Relaxed point defects in SiMg2S4 (Fd-3m)

Each is one defect in a periodic cell, named by the atoms that it adds and removes. Nearby atoms may have rearranged, and its site needn't be the most stable one. Unless it was free, the lattice is the bulk crystal's, which may come from another functional.

P in place of one S atom (Mg16PS31Si8, charge +1), relaxed in r2SCAN:
56
Lattice="0 0 10.1678 0 -10.1678 0 10.1678 0 0" pbc="T T T"
S 7.556 -5.068 0.043
S 4.997 -2.642 0.025
Mg 10.076 -5.126 0.072
Mg 2.451 -2.361 0.069
S 2.579 -5.796 0.365
Si 1.198 -8.847 1.094
Si 6.337 -3.798 1.288
P 2.6 -7.277 1.938
S 0.047 -10.063 2.454
S 5.034 -10.142 2.529
Mg 7.625 -10.122 2.511
Mg 5.164 -7.551 2.485
S 7.694 -7.558 2.543
S 7.564 -2.517 2.52
Mg 10.103 -2.472 2.525
S 5.102 -5.013 2.558
S 10.134 -5.025 2.583
S 2.524 -2.416 2.578
Mg 2.505 -4.824 2.859
Si 8.918 -6.322 3.804
Si 3.841 -1.212 3.808
S 2.57 -10.079 4.985
S 0.088 -7.572 4.973
S 5.135 -7.623 5.05
Mg 0.009 -10.14 5.053
S 7.627 -10.136 5.053
Mg 5.163 -5.082 5.108
S 7.7 -5.08 5.094
S 0.05 -2.546 5.128
S 5.044 -2.488 5.062
Mg 7.63 -2.517 5.085
Mg 2.635 -7.525 5.165
S 2.576 -5.019 5.245
Si 6.363 -8.902 6.307
Si 1.252 -3.78 6.42
S 5.116 -10.149 7.541
S 7.622 -7.659 7.52
Mg 10.155 -7.632 7.519
S 2.588 -7.661 7.64
Mg 5.086 -2.536 7.632
S 7.642 -2.549 7.64
S 10.143 -0.056 7.622
Mg 2.547 -0.043 7.551
S 5.039 -5.157 7.726
S 0.076 -5.07 7.672
Mg 7.646 -5.092 7.659
S 2.521 -2.597 7.699
Si 3.944 -6.576 8.875
Si 8.904 -1.298 8.869
S 10.072 -7.659 10.027
S 2.507 -10.107 10.088
S 5.211 -7.768 10.081
Mg 7.643 -7.689 10.088
Mg 5.09 -0.102 10.143
S 7.638 -0.087 10.114
S 10.131 -2.564 10.157

P in place of one S atom (Mg16PS31Si8, charge +3), relaxed in r2SCAN:
56
Lattice="0 0 10.1678 0 -10.1678 0 10.1678 0 0" pbc="T T T"
Mg 7.687 -7.737 0.017
S 7.493 -5.163 0.043
Mg 9.978 -5.087 0.033
S 5.012 -2.677 0.049
Mg 2.437 -2.483 0.026
Mg 5.079 -0.186 0.042
S 4.617 -7.67 0.178
S 2.47 -5.526 0.167
Si 1.204 -8.96 0.907
Si 6.36 -3.81 1.289
P 2.86 -7.278 1.418
S 0.138 -10.034 2.403
S 5.008 -10.006 2.548
S 7.821 -7.603 2.546
S 0.168 -5.171 2.542
S 7.613 -2.558 2.519
Mg 10.165 -2.514 2.517
Mg 7.66 -0.005 2.516
S 5.133 -5.042 2.578
S 2.567 -2.352 2.554
Mg 5.471 -7.493 2.865
Mg 2.68 -4.71 2.852
Si 9.005 -6.328 3.823
Si 3.842 -1.164 3.824
S 2.562 -10.065 5.002
S 0.101 -7.603 4.997
Mg 0.005 -10.164 5.061
S 7.611 -10.117 5.08
S 7.729 -5.103 5.057
Mg 5.154 -5.009 5.14
S 0.056 -2.561 5.081
Mg 7.652 -2.516 5.095
S 5.059 -2.434 5.059
S 5.108 -7.578 5.221
Mg 2.613 -7.548 5.239
S 2.591 -5.056 5.213
Si 6.364 -8.922 6.381
Si 1.245 -3.803 6.38
Mg 10.056 -7.648 7.505
Mg 2.52 -0.115 7.51
S 5.086 -10.099 7.641
S 0.067 -5.082 7.634
Mg 7.694 -5.083 7.63
S 7.616 -2.555 7.646
Mg 5.089 -2.471 7.635
S 10.112 -0.061 7.63
S 2.491 -7.678 7.659
S 7.524 -7.652 7.667
S 5.036 -5.13 7.74
S 2.518 -2.648 7.669
Si 3.747 -6.415 8.728
Si 8.874 -1.299 8.868
S 10.091 -7.659 10.004
S 2.517 -0.072 10.008
S 10.09 -2.571 10.151
S 7.594 -0.077 10.153

P in place of one S atom (Mg16PS31Si8, charge +2, atomic moments summing to 0.5 μB), relaxed in r2SCAN:
56
Lattice="0 0 10.1678 0 -10.1678 0 10.1678 0 0" pbc="T T T"
Mg 7.793 -7.73 0.042
S 7.53 -5.175 0.032
S 2.426 -5.09 0.045
S 5.081 -2.635 0.05
Mg 5.064 -0.139 0.042
S 4.458 -7.627 0.284
Si 1.256 -9.045 0.992
Si 6.375 -3.824 1.281
P 2.895 -7.594 1.763
S 0.106 -10.115 2.435
S 0.085 -5.145 2.536
S 7.628 -2.577 2.516
Mg 0.02 -2.542 2.51
S 2.596 -2.423 2.548
Mg 7.668 -0.036 2.518
S 5.048 -10.075 2.564
S 7.806 -7.631 2.557
S 5.152 -5.056 2.567
Mg 2.651 -4.881 2.631
Mg 5.443 -7.538 2.86
Si 8.984 -6.321 3.818
Si 3.83 -1.209 3.814
S 2.568 -10.054 4.982
S 0.097 -7.599 4.989
Mg 0.009 -10.163 5.058
S 7.61 -10.116 5.096
S 7.695 -5.111 5.063
S 2.573 -5.038 5.098
Mg 5.115 -4.997 5.131
S 0.042 -2.553 5.064
Mg 7.652 -2.527 5.087
S 5.07 -2.44 5.071
S 5.129 -7.579 5.234
Mg 2.629 -7.517 5.255
Si 1.253 -3.806 6.329
Si 6.374 -8.913 6.403
Mg 10.094 -7.634 7.532
Mg 2.517 -0.057 7.507
S 5.083 -10.093 7.649
S 0.032 -5.065 7.569
Mg 7.652 -5.076 7.633
S 2.507 -2.587 7.565
Mg 5.08 -2.5 7.647
S 7.614 -2.533 7.638
S 10.102 -0.034 7.62
S 2.499 -7.603 7.687
S 7.55 -7.642 7.684
S 5.014 -5.126 7.747
Si 3.62 -6.251 8.858
Si 8.869 -1.279 8.866
S 2.517 -0.142 9.999
S 0.041 -7.672 10.07
Mg 2.475 -2.585 10.115
S 10.078 -2.538 10.118
Mg 10.056 -5.067 10.151
S 7.593 -0.044 10.153
